Relaxed structures from a DFT study of a W vacancy in a stack of orthorhombic Hf0.5Zr0.5O2 between W(001) electrodes with 6.0 more O per nm²

They can include metastable forms and reference structures, such as a clean host or a free molecule. Learned potentials proposed many of the starting structures, and made any amorphous part.

A periodic cell (Hf30O136W77Zr30), relaxed in r2SCAN:
273
Lattice="11.3919 0 0 0.3881 11.6729 0 0.3466 0.543 26.3883" pbc="T T T"
W 3.219 1.366 0.035
W 11.387 7.526 0.013
W 8.721 9.247 0.02
W 10.2 0.214 0.106
W 0.648 3.102 0.077
W 9.52 4.802 0.065
W 2.49 5.803 0.061
W 6.92 6.63 0.063
W 4.298 8.593 0.077
W 1.709 10.183 0.072
W 5.451 1.782 1.54
W 7.3 4.374 1.549
W 1.029 0.8 1.566
W 9.844 2.522 1.61
W 2.89 3.594 1.589
W 0.284 5.264 1.624
W 4.712 6.294 1.597
W 9.152 7.041 1.623
W 2.148 8.018 1.614
W 6.547 8.94 1.577
W 10.945 9.707 1.614
W 4.02 10.783 1.592
W 8.41 11.547 1.593
W 10.23 0.312 3.205
W 3.255 1.285 3.185
W 7.653 2.142 3.17
W 0.671 3.023 3.205
W 5.092 3.973 3.158
W 9.499 4.819 3.202
W 2.509 5.754 3.207
W 6.94 6.647 3.17
W 11.344 7.515 3.194
W 4.372 8.472 3.184
W 8.779 9.307 3.184
W 1.798 10.234 3.214
W 6.207 11.152 3.172
W 1.062 0.796 4.712
W 5.46 1.698 4.684
W 9.861 2.591 4.734
W 2.88 3.473 4.726
W 7.298 4.389 4.687
W 0.31 5.269 4.742
W 4.751 6.194 4.696
W 6.6 8.884 4.706
W 10.995 9.761 4.736
W 4.024 10.685 4.737
W 8.413 11.557 4.744
W 9.161 7.07 4.767
W 2.154 7.967 4.758
W 10.22 0.384 6.299
W 7.632 2.171 6.321
W 5.092 3.939 6.264
W 2.52 5.68 6.301
W 6.994 6.621 6.285
W 11.344 7.508 6.283
W 4.423 8.399 6.267
W 8.792 9.323 6.321
W 6.237 11.122 6.329
W 3.259 1.19 6.355
W 0.685 2.979 6.365
W 9.511 4.786 6.367
W 1.859 10.175 6.371
W 1.036 0.758 7.802
W 5.463 1.707 7.755
W 7.285 4.377 7.796
W 0.307 5.266 7.81
W 4.743 6.134 7.752
W 6.596 8.806 7.784
W 10.968 9.961 7.792
W 9.918 2.519 7.925
W 3.058 3.562 7.926
W 4.097 10.414 7.928
W 2.321 7.931 7.956
W 8.502 11.537 7.975
O 0.375 7.26 8.278
O 3.703 6.959 9.321
O 6.04 0.973 9.396
O 8.949 1.111 9.397
O 5.86 5.491 9.407
O 5.368 9.437 9.362
O 11.865 11.26 9.415
O 1.674 1.78 9.488
O 2.187 4.569 9.466
O 10.358 9.028 9.475
O 8.036 4.142 9.603
O 7.393 7.801 9.654
O 10.518 2.914 9.846
O 4.26 3.051 9.771
O 8.144 10.572 9.813
O 3.397 10.831 9.826
O 11.237 5.506 9.876
O 1.644 8.401 9.953
Zr 4.008 5.109 10.438
Zr 11.207 7.49 10.517
Zr 3.523 8.772 10.491
Zr 10.109 10.853 10.506
Zr 0.772 3.778 10.668
Zr 7.396 5.973 10.735
Zr 1.621 0.26 10.804
Zr 8.737 2.596 10.896
Zr 6.877 9.372 10.872
Zr 5.028 1.559 11.019
O 9.52 6.666 11.749
O 6.895 2.126 11.81
O 2.658 4.31 11.95
O 3.561 6.833 11.877
O 10.505 9.163 11.921
O 6.075 11.391 11.884
O 1.098 2.065 12.011
O 5.694 5.311 12.021
O 5.069 9.008 11.952
O 11.814 11.339 11.985
O 9.054 0.579 12.125
O 3.297 0.721 12.143
O 8.119 4.462 12.053
O 7.115 7.488 12.244
O 2.637 9.873 12.257
O 0.921 7.49 12.409
O 9.961 2.889 12.524
O 11.69 4.856 12.467
O 8.055 9.89 12.51
O 4.695 2.819 12.655
Hf 5.204 7.175 13.138
Hf 9.019 8.189 13.147
Hf 9.81 4.883 13.199
Hf 1.992 5.931 13.166
Hf 0.785 9.488 13.161
Hf 4.444 10.616 13.164
Hf 7.702 11.855 13.157
Hf 10.93 1.238 13.263
Hf 2.755 2.579 13.258
Hf 6.469 3.699 13.264
O 7.103 1.903 14.368
O 9.551 6.534 14.421
O 3.549 6.667 14.439
O 5.041 8.866 14.412
O 5.956 11.371 14.424
O 1.067 2 14.521
O 2.617 4.198 14.526
O 8.035 4.375 14.524
O 10.449 8.998 14.464
O 0.551 11.169 14.47
O 6.011 6.15 14.76
O 3.536 1.561 14.93
O 7.768 8.239 14.91
O 1.531 8.565 14.904
O 3.287 10.627 14.881
O 8.408 10.955 14.931
O 9.781 1.246 14.96
O 10.468 3.935 14.999
O 0.877 5.938 14.972
O 5.384 3.629 15.057
Zr 5.421 1.573 15.73
Zr 7.842 6.238 15.743
Zr 3.384 8.57 15.741
Zr 6.733 9.794 15.709
Zr 1.855 0.45 15.795
Zr 8.767 2.824 15.762
Zr 0.921 3.92 15.825
Zr 4.257 5.143 15.794
Zr 11.216 7.466 15.763
Zr 10.273 10.885 15.783
O 7.243 2.055 16.989
O 8.155 4.568 17.049
O 9.669 6.737 17.01
O 3.698 6.914 17.028
O 5.21 9.076 16.994
O 10.619 9.222 17.035
O 0.708 11.423 17.025
O 6.115 11.56 16.991
O 1.268 2.239 17.081
O 2.776 4.424 17.103
O 2.754 9.603 17.436
O 7.96 9.832 17.435
O 3.064 0.5 17.508
O 4.804 2.552 17.496
O 9.982 2.841 17.501
O 5.519 5.189 17.471
O 7.224 7.242 17.479
O 1.036 7.497 17.494
O 9.684 11.907 17.521
O 11.716 4.922 17.552
Hf 11.026 1.277 18.317
Hf 2.945 2.517 18.343
Hf 6.544 3.598 18.271
Hf 9.825 4.849 18.319
Hf 5.362 7.171 18.325
Hf 8.953 8.257 18.305
Hf 0.903 9.506 18.288
Hf 4.504 10.588 18.278
Hf 7.793 11.829 18.259
Hf 2.043 5.942 18.376
O 7.169 1.808 19.547
O 11.989 11.14 19.547
O 6.035 11.274 19.533
O 1.158 1.938 19.639
O 8.074 4.276 19.578
O 9.553 6.487 19.587
O 3.611 6.578 19.603
O 5.06 8.811 19.566
O 10.504 8.954 19.57
O 2.616 4.115 19.671
O 9.874 1.234 20.034
O 3.64 1.492 20.004
O 5.36 3.557 19.952
O 10.556 3.87 20.009
O 6.058 6.18 20.015
O 7.789 8.225 20.015
O 1.598 8.503 19.96
O 3.311 10.541 19.983
O 8.484 10.851 19.958
O 0.904 5.891 20.103
Zr 5.518 1.478 20.805
Zr 10.307 10.855 20.806
Zr 2.329 12.063 20.835
Zr 8.844 2.773 20.858
Zr 4.354 5.03 20.881
Zr 7.871 6.214 20.915
Zr 11.265 7.456 20.862
Zr 3.413 8.558 20.923
Zr 6.763 9.757 20.886
Zr 0.945 3.841 20.992
O 0.793 11.326 22.111
O 6.268 11.549 22.11
O 7.403 2.024 22.212
O 8.278 4.537 22.152
O 9.794 6.725 22.196
O 3.777 6.865 22.203
O 5.245 9.11 22.157
O 10.695 9.251 22.164
O 1.38 2.134 22.301
O 2.885 4.356 22.299
O 3.275 0.463 22.425
O 4.972 2.615 22.409
O 10.291 2.921 22.433
O 5.739 5.154 22.448
O 1.234 7.657 22.457
O 8.142 9.826 22.46
O 9.79 12.005 22.498
O 0.456 5.059 22.627
O 7.333 7.301 22.625
O 2.815 9.649 22.583
Hf 11.034 1.218 23.294
Hf 3.206 2.379 23.327
Hf 2.145 6.09 23.327
Hf 6.64 3.577 23.383
Hf 9.941 4.825 23.406
Hf 0.938 9.631 23.395
Hf 7.92 11.749 23.415
Hf 5.484 7.024 23.465
Hf 9.124 8.284 23.452
Hf 4.588 10.626 23.496
O 8.308 3.752 24.633
O 6.3 10.948 24.614
O 3.935 1.057 24.739
O 3.743 5.999 24.698
O 9.421 6.268 24.749
O 5.175 8.544 24.711
O 10.891 8.684 24.662
O 0.879 11.378 24.729
O 5.145 3.617 24.772
O 9.095 10.758 24.783
O 7.097 1.469 24.944
O 9.979 1.654 24.923
O 2.169 2.941 24.992
O 6.424 6.017 25.02
O 1.512 7.073 25.048
O 11.117 4.366 25.087
O 8.041 8.46 25.133
O 3.331 10.14 25.078
W 8.076 2.713 26.327
W 5.396 4.646 26.367
W 6.601 11.856 26.37
